Relaxed structures: Si0.8125Ge0.1875/Si0.90625Sn0.09375 on Si(001)

Each layer is strained to the substrate's lattice, and an alloy is one quasirandom cell.

A superlattice of the two layers (Ge9Si84Sn3), relaxed in r2SCAN:
96
Lattice="7.682 0 0 0 7.682 0 0 0 33.3094" pbc="T T T"
Si 3.817 0.004 0.629
Si 3.87 3.844 0.639
Si 7.65 3.855 0.667
Si 0.022 7.675 0.657
Ge 1.927 3.847 2.042
Si 5.752 3.865 2.038
Si 1.928 7.68 2.04
Ge 5.753 7.662 2.025
Si 1.925 1.898 3.435
Ge 5.756 1.946 3.449
Si 5.752 5.743 3.435
Si 1.929 5.787 3.439
Si 0.027 1.92 4.819
Si 3.813 1.92 4.836
Si 3.845 5.763 4.811
Si 7.678 5.763 4.787
Si 0.004 3.85 6.165
Si 3.838 3.848 6.188
Si 3.844 7.676 6.189
Si 7.679 7.674 6.166
Si 5.772 0 7.549
Si 5.772 3.841 7.549
Si 1.911 3.87 7.533
Si 1.911 7.654 7.533
Ge 1.893 1.923 8.914
Si 5.788 1.916 8.917
Si 1.894 5.759 8.912
Si 5.787 5.765 8.915
Ge 3.867 1.919 10.335
Si 7.658 1.919 10.331
Si 0.004 5.762 10.303
Ge 3.836 5.762 10.304
Si 7.662 3.849 11.678
Si 3.862 3.85 11.723
Si 0.024 7.673 11.683
Si 3.816 7.672 11.728
Ge 1.911 3.838 13.099
Si 5.772 3.871 13.07
Ge 5.771 7.646 13.082
Si 1.909 7.679 13.101
Si 1.913 1.895 14.498
Ge 5.768 1.951 14.479
Si 5.771 5.728 14.493
Si 1.912 5.781 14.495
Si 3.846 5.752 15.845
Si 0.014 1.921 15.881
Si 3.827 1.921 15.866
Si 7.679 5.752 15.869
Si 0.005 3.837 17.25
Si 3.837 3.841 17.231
Si 3.862 7.673 17.208
Si 7.662 7.677 17.227
Si 1.929 7.678 18.536
Si 1.929 3.835 18.607
Si 5.755 3.84 18.614
Si 5.754 7.673 18.62
Si 1.938 1.88 19.931
Si 1.923 5.792 19.914
Si 5.747 1.916 19.986
Si 5.758 5.755 20.005
Si 0.028 1.888 21.293
Si 0.05 5.778 21.319
Si 3.789 5.778 21.328
Si 3.815 1.889 21.358
Si 0.144 3.817 22.603
Si 0.03 0.009 22.714
Si 3.694 3.848 22.656
Si 3.817 7.658 22.763
Sn 5.782 3.915 24.051
Si 5.789 7.614 24.055
Si 1.899 0.02 24.163
Si 1.892 3.812 24.151
Si 1.81 5.757 25.475
Si 1.911 1.918 25.604
Si 5.896 5.887 25.578
Sn 5.746 1.813 25.725
Si 0.041 5.793 27.013
Sn 3.824 5.786 27.012
Si 0.139 1.911 27.135
Si 3.682 1.905 27.154
Si 0.023 3.872 28.426
Si 3.817 3.762 28.54
Si 0.059 7.669 28.468
Si 3.783 0.087 28.585
Si 5.787 0.025 29.822
Si 5.787 3.824 29.829
Si 1.893 3.857 29.87
Si 1.892 7.677 29.937
Si 5.794 1.919 31.225
Si 5.764 5.77 31.185
Si 1.887 1.944 31.252
Si 1.914 5.747 31.259
Si 3.846 1.93 32.573
Si 7.675 1.93 32.634
Si 3.853 5.76 32.582
Si 7.667 5.76 32.594
